Relaxed structures from a DFT study of an ordered monolayer of the thiol C2H6S (R-SH → RS* + ½ H2, R = ethyl) on bare Au(111)

They can include metastable forms, forms that only their symmetry keeps from distorting, and reference structures, such as a clean host or a free molecule. Many lattices were held, and may come from another functional. Learned potentials proposed many of the starting structures, and made any amorphous part.

A slab (20 Au, 4 C, 10 H and 2 S atoms), relaxed in rev-vdW-DF2 with the first 10 atoms held:
36
Lattice="-1.4497 7.5328 0 -4.3491 -2.5109 0 0 0 30" pbc="T T F"
Au -4.349 -0.837 1
Au -1.45 -0.837 1
Au -2.899 1.674 1
Au -4.349 4.185 1
Au -1.45 4.185 1
Au -2.899 -1.674 3.367
Au -4.349 0.837 3.367
Au -1.45 0.837 3.367
Au -2.899 3.348 3.367
Au -1.45 5.859 3.367
Au -1.374 2.423 5.694
Au -4.27 2.512 5.678
Au -5.724 4.983 5.825
Au -2.865 5.062 5.764
Au -2.85 -0.021 5.859
Au -1.312 4.105 7.93
Au -2.796 1.635 8.123
Au -4.171 -0.848 8.245
Au -4.205 4.153 8.184
Au -2.702 6.53 8.353
S -0.853 0.618 10.231
S -3.611 2.772 10.202
H -1.265 3.273 10.55
H -2.296 4.678 10.916
C -2.192 3.589 11.049
H -4.395 5.115 10.989
C -3.841 -2.001 11.466
H -3.631 -0.95 11.733
H -1.462 6.16 12.411
C -2.168 3.194 12.52
H -2.072 2.103 12.626
C -5.729 4.714 12.673
H -3.082 3.511 13.044
H -1.303 3.668 13.016
H -0.907 0.03 13.057
H -4.995 4.813 13.49

A slab (20 Au, 4 C, 10 H and 2 S atoms), relaxed in rev-vdW-DF2 with the first 10 atoms held:
36
Lattice="-1.4497 7.5328 0 -4.3491 -2.5109 0 0 0 30" pbc="T T F"
Au -4.349 -0.837 1
Au -1.45 -0.837 1
Au -2.899 1.674 1
Au -4.349 4.185 1
Au -1.45 4.185 1
Au -2.899 -1.674 3.367
Au -4.349 0.837 3.367
Au -1.45 0.837 3.367
Au -2.899 3.348 3.367
Au -1.45 5.859 3.367
Au -4.298 2.49 5.715
Au -1.413 2.452 5.7
Au -2.853 -0.014 5.803
Au -5.769 4.943 5.824
Au -2.914 5.022 5.762
Au -1.415 4.102 7.969
Au -4.381 -0.896 8.135
Au -2.897 1.571 8.187
Au -4.444 4.134 8.257
Au -2.936 6.592 8.279
S -3.377 2.94 10.16
S -1.872 -1.037 10.628
H -1.209 4.575 10.781
H -1.406 1.324 10.941
H -4.309 -2.183 11.219
H -4.221 0.936 11.187
C -4.55 1.99 11.215
C -1.043 0.394 11.41
C -4.522 2.572 12.622
H -4.814 3.632 12.613
C -1.343 0.395 12.906
H -2.424 0.477 13.097
H -3.52 2.499 13.074
H -0.884 4.534 13.264
H -0.987 -0.525 13.393
H -0.842 1.253 13.388

A slab (20 Au, 4 C, 10 H and 2 S atoms), relaxed in rev-vdW-DF2 with the first 10 atoms held:
36
Lattice="-1.4497 7.5328 0 -4.3491 -2.5109 0 0 0 30" pbc="T T F"
Au -4.349 -0.837 1
Au -1.45 -0.837 1
Au -2.899 1.674 1
Au -4.349 4.185 1
Au -1.45 4.185 1
Au -2.899 -1.674 3.367
Au -4.349 0.837 3.367
Au -1.45 0.837 3.367
Au -2.899 3.348 3.367
Au -1.45 5.859 3.367
Au -2.867 -0.002 5.692
Au -2.845 4.921 5.743
Au -5.713 5.011 5.721
Au -4.321 2.456 5.783
Au -1.407 2.47 5.871
Au -2.833 6.646 7.925
Au -4.244 -0.992 8.186
Au -4.131 4.119 8.181
Au -2.786 1.566 8.25
Au -1.311 4.024 8.307
S -5.435 3.262 10.072
S -3.299 -0.312 10.322
H -3.594 2.094 11.121
H -1.167 2.856 11.062
H -0.925 1.097 11.16
H -3.06 4.592 11.337
C -0.461 2.073 11.381
C -4.328 2.831 11.48
C -3.671 4.059 12.082
H -4.993 2.34 12.208
H -4.42 4.765 12.464
C -4.462 -0.321 12.86
H -3.024 3.759 12.925
H -3.913 0.606 13.086
H -3.844 -1.163 13.2
H -1.04 2.187 13.461

A slab (12 Au, 2 C, 5 H and 1 S atoms), relaxed in rev-vdW-DF2 with the first 6 atoms held:
20
Lattice="0 5.0219 0 -4.3491 -2.5109 0 0 0 30" pbc="T T F"
Au -1.45 -0.837 1
Au -2.899 1.674 1
Au 0 1.674 1
Au -2.899 -1.674 3.367
Au -1.45 0.837 3.367
Au 0 3.348 3.367
Au -2.901 -0.035 5.727
Au -0.053 0.013 5.774
Au -1.398 2.521 5.772
Au -2.901 1.69 7.979
Au -1.379 -0.747 8.263
Au -0.073 1.768 8.283
S -2.889 -1.053 10.198
H -2.717 1.344 10.598
C -2.797 0.458 11.245
H -0.584 3.144 11.576
H -1.852 0.366 11.807
C -4.004 0.551 12.164
H -4.086 -0.332 12.817
H -3.918 1.446 12.805

A slab (12 Au, 2 C, 5 H and 1 S atoms), relaxed in rev-vdW-DF2 with the first 6 atoms held:
20
Lattice="0 5.0219 0 -4.3491 -2.5109 0 0 0 30" pbc="T T F"
Au -1.45 -0.837 1
Au -2.899 1.674 1
Au 0 1.674 1
Au -2.899 -1.674 3.367
Au -1.45 0.837 3.367
Au 0 3.348 3.367
Au -2.945 0.023 5.725
Au -4.326 -2.463 5.78
Au -1.48 2.464 5.775
Au -1.484 -0.831 7.977
Au -0.063 1.628 8.293
Au -2.899 1.728 8.271
S -3.453 0.319 10.239
H -1.089 4.209 10.512
C -0.395 3.711 11.206
H -1.656 1.982 11.551
H -4.208 1.99 11.76
C -1.128 2.755 12.132
H -1.872 3.311 12.728
H -0.436 2.253 12.827

A slab (12 Au, 2 C, 5 H and 1 S atoms), relaxed in rev-vdW-DF2 with the first 6 atoms held:
20
Lattice="0 5.0219 0 -4.3491 -2.5109 0 0 0 30" pbc="T T F"
Au -1.45 -0.837 1
Au -2.899 1.674 1
Au 0 1.674 1
Au -2.899 -1.674 3.367
Au -1.45 0.837 3.367
Au 0 3.348 3.367
Au -2.923 0.012 5.734
Au -4.308 -2.477 5.784
Au -1.457 2.457 5.782
Au -1.429 4.17 7.998
Au -4.307 -0.939 8.282
Au -2.794 1.674 8.279
S -3.743 0.495 10.243
H -2.044 3.823 10.644
C -2.384 -0.311 11.198
H -1.548 0.405 11.239
H -3.701 -1.434 12.515
C -2.889 -0.692 12.582
H -3.267 0.185 13.132
H -2.069 -1.139 13.17

A slab (28 Au, 4 C, 10 H and 2 S atoms), relaxed in rev-vdW-DF2 with the first 14 atoms held:
44
Lattice="-2.8994 10.0437 0 -4.3491 -2.5109 0 0 0 30" pbc="T T F"
Au -4.349 -0.837 1
Au -1.45 -0.837 1
Au -2.899 1.674 1
Au -4.349 4.185 1
Au -1.45 4.185 1
Au -5.799 6.696 1
Au -2.899 6.696 1
Au -2.899 -1.674 3.367
Au -4.349 0.837 3.367
Au -1.45 0.837 3.367
Au -5.799 3.348 3.367
Au -2.899 3.348 3.367
Au -4.349 5.859 3.367
Au -2.899 8.37 3.367
Au -2.894 -0.002 5.746
Au -5.747 5.039 5.743
Au -4.36 7.583 5.71
Au -0.045 0.033 5.814
Au -4.384 2.553 5.787
Au -1.397 2.553 5.793
Au -2.892 5.019 5.762
Au -2.89 1.735 8.009
Au -2.902 6.831 8.029
Au -5.769 6.758 8.093
Au -4.415 -0.699 8.319
Au -1.372 -0.733 8.268
Au -4.379 4.344 8.282
Au -1.375 4.353 8.3
S -2.858 -1.043 10.221
S -2.897 4.103 10.25
H -2.764 6.522 10.528
H -2.647 1.358 10.59
C -2.927 5.674 11.216
C -2.752 0.486 11.252
H -5.086 5.875 11.284
H -4.893 0.697 11.557
H -1.817 0.383 11.829
H -2.057 5.617 11.893
C -4.233 5.819 11.98
C -3.969 0.617 12.152
H -4.224 6.75 12.572
H -4.394 4.972 12.666
H -4.062 -0.249 12.826
H -3.877 1.525 12.773

A slab (28 Au, 4 C, 10 H and 2 S atoms), relaxed in rev-vdW-DF2 with the first 14 atoms held:
44
Lattice="-7.2484 2.5109 0 -5.7987 -5.0219 0 0 0 30" pbc="T T F"
Au -8.698 -3.348 1
Au -5.799 -3.348 1
Au -10.148 -0.837 1
Au -7.248 -0.837 1
Au -4.349 -0.837 1
Au -1.45 -0.837 1
Au -5.799 1.674 1
Au -7.248 -4.185 3.367
Au -11.598 -1.674 3.367
Au -8.698 -1.674 3.367
Au -5.799 -1.674 3.367
Au -2.899 -1.674 3.367
Au -7.248 0.837 3.367
Au -4.349 0.837 3.367
Au -10.182 -2.54 5.693
Au -7.201 -2.546 5.745
Au -8.687 -0.018 5.709
Au -2.908 -0.029 5.717
Au -4.375 -2.518 5.777
Au -7.264 2.477 5.818
Au -5.776 0.003 5.864
Au -8.72 -3.342 8.022
Au -10.154 -0.929 8.035
Au -1.531 -0.898 8.102
Au -7.308 -0.87 8.167
Au -5.849 -3.32 8.289
Au -4.449 -0.837 8.287
Au -5.812 1.624 8.31
S -2.894 -0.945 10.205
S -12.594 -2.265 10.273
H -8.007 -3.682 10.679
H -10.553 -1.008 10.763
H -3.97 1.106 10.886
C -2.981 0.673 11.095
C -11.343 -1.48 11.367
H -5.243 -2.177 11.697
H -10.891 -2.303 11.944
C -4.783 -2.988 12.283
C -2.762 0.444 12.585
H -1.798 -0.056 12.767
H -5.567 -3.474 12.886
H -4.046 -2.542 12.971
H -3.563 -0.174 13.02
H -8.55 -3.609 13.114

A slab (28 Au, 4 C, 10 H and 2 S atoms), relaxed in rev-vdW-DF2 with the first 14 atoms held:
44
Lattice="-7.2484 2.5109 0 -5.7987 -5.0219 0 0 0 30" pbc="T T F"
Au -8.698 -3.348 1
Au -5.799 -3.348 1
Au -10.148 -0.837 1
Au -7.248 -0.837 1
Au -4.349 -0.837 1
Au -1.45 -0.837 1
Au -5.799 1.674 1
Au -7.248 -4.185 3.367
Au -11.598 -1.674 3.367
Au -8.698 -1.674 3.367
Au -5.799 -1.674 3.367
Au -2.899 -1.674 3.367
Au -7.248 0.837 3.367
Au -4.349 0.837 3.367
Au -7.22 -2.566 5.68
Au -10.167 -2.53 5.71
Au -8.687 0.009 5.748
Au -5.765 -0.026 5.737
Au -4.363 -2.527 5.841
Au -2.872 -0.055 5.769
Au -7.217 2.461 5.832
Au -8.684 -3.34 7.994
Au -7.229 -0.926 8.023
Au -5.732 -3.393 8.22
Au -4.272 -0.953 8.248
Au -10.099 -0.915 8.169
Au -5.745 1.593 8.221
Au -1.386 -1.011 8.305
S -6.913 -4.307 10.168
S -4.884 0.373 10.256
H -6.483 -1.433 10.628
H -7.172 0.155 11.035
H -12.084 -2.672 11.094
C -6.274 -0.476 11.132
C -5.589 -4.464 11.447
H -5.1 -3.478 11.506
C -5.886 -0.691 12.59
H -4.991 -1.328 12.673
H -8.172 1.695 12.7
C -6.213 -4.864 12.777
H -6.956 -4.121 13.106
H -6.712 -1.185 13.129
H -5.671 0.263 13.094
H -12.684 -2.427 13.555
